Relaxed structures from a DFT study of the gas-phase oxidative addition NbCp(CO)3 + H2 → NbH2Cp(CO)3

They can include metastable forms and fragments. Learned potentials proposed many of the starting structures.

A free molecule (8 C, 5 H, 1 Nb and 3 O atoms, singlet), relaxed in ωB97X-D3(BJ):
17
pbc="F F F"
Nb 0.288 0.038 -0.738
C -0.08 1.526 1.126
H 0.566 2.379 1.331
C -1.284 1.551 0.376
H -1.702 2.426 -0.125
C -1.845 0.248 0.369
H -2.782 -0.044 -0.104
C -0.98 -0.602 1.121
H -1.154 -1.652 1.348
C 0.115 0.191 1.59
H 0.921 -0.149 2.239
C -0.363 -1.251 -2.248
O -0.736 -2.008 -3.026
C 2.247 0.647 -1.135
O 3.342 0.957 -1.286
C 1.411 -1.65 -0.497
O 2.038 -2.605 -0.342

A free molecule (8 C, 5 H, 1 Nb and 3 O atoms, triplet), relaxed in ωB97X-D3(BJ):
17
pbc="F F F"
Nb -0.471 0.486 -0.394
C 1.224 -1.19 -0.832
H 1.526 -1.449 -1.847
C 0.178 -1.802 -0.088
H -0.454 -2.621 -0.431
C 0.117 -1.179 1.191
H -0.553 -1.452 2.005
C 1.129 -0.168 1.233
H 1.366 0.468 2.085
C 1.804 -0.177 -0.019
H 2.636 0.469 -0.301
C 0.127 2.358 -1.178
O 0.526 3.363 -1.556
C -1.503 1.466 1.101
O -2.035 1.968 1.989
C -2.313 -0.079 -1.266
O -3.305 -0.463 -1.693

A free molecule (8 C, 7 H, 1 Nb and 3 O atoms, singlet), relaxed in ωB97X-D3(BJ):
19
pbc="F F F"
Nb 0.594 -0.159 -0.092
C -1.174 1.387 0.194
H -0.991 2.453 0.316
C -1.425 0.714 -1.039
H -1.439 1.174 -2.027
C -1.681 -0.654 -0.759
H -1.902 -1.427 -1.493
C -1.581 -0.838 0.645
H -1.736 -1.778 1.175
C -1.272 0.42 1.243
H -1.176 0.615 2.31
C 1.734 1.08 1.15
O 2.364 1.754 1.828
C 1.498 0.697 -1.795
O 1.999 1.103 -2.735
C 1.24 -1.853 0.988
O 1.606 -2.793 1.518
H 2.358 -0.43 -0.177
H 0.985 -1.465 -1.251

An intermediate (8 C, 7 H, 1 Nb and 3 O atoms, singlet), relaxed in ωB97X-D3(BJ):
19
pbc="F F F"
Nb 0.306 -0.394 -0.283
C -1.876 0.258 0.535
H -2.789 -0.221 0.183
C -1.124 -0.117 1.679
H -1.351 -0.951 2.345
C -0.025 0.773 1.809
H 0.722 0.755 2.602
C -0.091 1.705 0.735
H 0.588 2.541 0.572
C -1.238 1.386 -0.054
H -1.589 1.935 -0.928
C -0.404 -1.421 -1.942
O -0.835 -1.942 -2.871
C 1.187 0.455 -1.951
O 1.676 0.926 -2.877
C 2.36 -0.611 -0.069
O 3.5 -0.672 0.067
H 0.832 -2.105 0.453
H 0.152 -2.302 -0.005
